Relaxed structures: Na4Mg2SeS3

A uniaxial stress strained Na4Mg2SeS3 along [010]. Positive strain is tensile. Indices refer to the conventional cell of the ordered crystal (Fmm2). On the tetragonal axes of the simpler crystal in which S and Se aren't told apart, [010] is of the type <100>. The atoms and the rest of the lattice relaxed, so that the only stress is the imposed one.

Na4Mg2SeS3 (Fmm2), relaxed in LDA (CP2K):
{"group": "Fmm2", "cell": {"a": 8.769, "b": 8.833, "c": 12.678}, "sites": [["Mg", "8d", 0.2457, 0, 0.9969], ["Na", "8c", 0, 0.235, 0.2523], ["Na", "8c", 0, 0.25, 0.4992], ["S", "4a", 0, 0, 0.1033], ["S", "8b", 0.25, 0.25, 0.3924], ["Se", "4a", 0, 0, 0.6152]]}

Na4Mg2SeS3 (Fmm2), +1.5% uniaxial strain along [010], relaxed in PBEsol (VASP):
{"group": "Fmm2", "cell": {"a": 8.802, "b": 9.004, "c": 12.839}, "sites": [["Mg", "8d", 0.2454, 0, 0.9954], ["Na", "8c", 0, 0.2371, 0.252], ["Na", "8c", 0, 0.2499, 0.0011], ["S", "4a", 0, 0, 0.1009], ["S", "8b", 0.25, 0.25, 0.3944], ["Se", "4a", 0, 0, 0.6133]]}

Na4Mg2SeS3 (Fmm2), +1.5% uniaxial strain along [010], relaxed in LDA (CP2K):
{"group": "Fmm2", "cell": {"a": 8.714, "b": 8.978, "c": 12.618}, "sites": [["Mg", "8d", 0.2464, 0, 0.9945], ["Na", "8c", 0, 0.2349, 0.2523], ["Na", "8c", 0, 0.2496, 0.0021], ["S", "4a", 0, 0, 0.1027], ["S", "8b", 0.25, 0.25, 0.3924], ["Se", "4a", 0, 0, 0.6147]]}

Na4Mg2SeS3 (Fmm2), +3% uniaxial strain along [010], relaxed in PBEsol (VASP):
{"group": "Fmm2", "cell": {"a": 8.761, "b": 9.137, "c": 12.783}, "sites": [["Mg", "8d", 0.2455, 0, 0.9937], ["Na", "8c", 0, 0.2372, 0.2523], ["Na", "8c", 0, 0.2497, 0.0033], ["S", "4a", 0, 0, 0.1001], ["S", "8b", 0.25, 0.25, 0.3944], ["Se", "4a", 0, 0, 0.6125]]}

Na4Mg2SeS3 (Fmm2), +3% uniaxial strain along [010], relaxed in LDA (CP2K):
{"group": "Fmm2", "cell": {"a": 8.674, "b": 9.111, "c": 12.561}, "sites": [["Mg", "8d", 0.2464, 0, 0.9929], ["Na", "8c", 0, 0.2355, 0.2523], ["Na", "8c", 0, 0.2493, 0.0043], ["S", "4a", 0, 0, 0.1021], ["S", "8b", 0.25, 0.25, 0.3925], ["Se", "4a", 0, 0, 0.6139]]}

Na4Mg2SeS3 (Fmm2), +4.5% uniaxial strain along [010], relaxed in PBEsol (VASP):
{"group": "Fmm2", "cell": {"a": 8.722, "b": 9.27, "c": 12.735}, "sites": [["Mg", "8d", 0.2455, 0, 0.9921], ["Na", "8c", 0, 0.2374, 0.2527], ["Na", "8c", 0, 0.2495, 0.0054], ["S", "4a", 0, 0, 0.0993], ["S", "8b", 0.25, 0.25, 0.3944], ["Se", "4a", 0, 0, 0.6116]]}

Na4Mg2SeS3 (Fmm2), +4.5% uniaxial strain along [010], relaxed in LDA (CP2K):
{"group": "Fmm2", "cell": {"a": 8.635, "b": 9.244, "c": 12.509}, "sites": [["Mg", "8d", 0.2467, 0, 0.9911], ["Na", "8c", 0, 0.2351, 0.2526], ["Na", "8c", 0, 0.249, 0.0064], ["S", "4a", 0, 0, 0.1014], ["S", "8b", 0.25, 0.25, 0.3927], ["Se", "4a", 0, 0, 0.6131]]}

Na4Mg2SeS3 (Fmm2), +4.5% uniaxial strain along [010], other dimensions held, relaxed in PBEsol (VASP):
{"group": "Fmm2", "cell": {"a": 8.845, "b": 9.27, "c": 12.896}, "sites": [["Mg", "8d", 0.2453, 0, 0.9935], ["Na", "8c", 0, 0.2385, 0.2529], ["Na", "8c", 0, 0.2495, 0.0036], ["S", "4a", 0, 0, 0.098], ["S", "8b", 0.25, 0.25, 0.396], ["Se", "4a", 0, 0, 0.6101]]}

Na4Mg2SeS3 (Fmm2), +4.5% uniaxial strain along [010], other dimensions held, relaxed in LDA (CP2K):
{"group": "Fmm2", "cell": {"a": 8.757, "b": 9.244, "c": 12.675}, "sites": [["Mg", "8d", 0.2463, 0, 0.9928], ["Na", "8c", 0, 0.2358, 0.2528], ["Na", "8c", 0, 0.2491, 0.0044], ["S", "4a", 0, 0, 0.1003], ["S", "8b", 0.25, 0.25, 0.3941], ["Se", "4a", 0, 0, 0.6115]]}
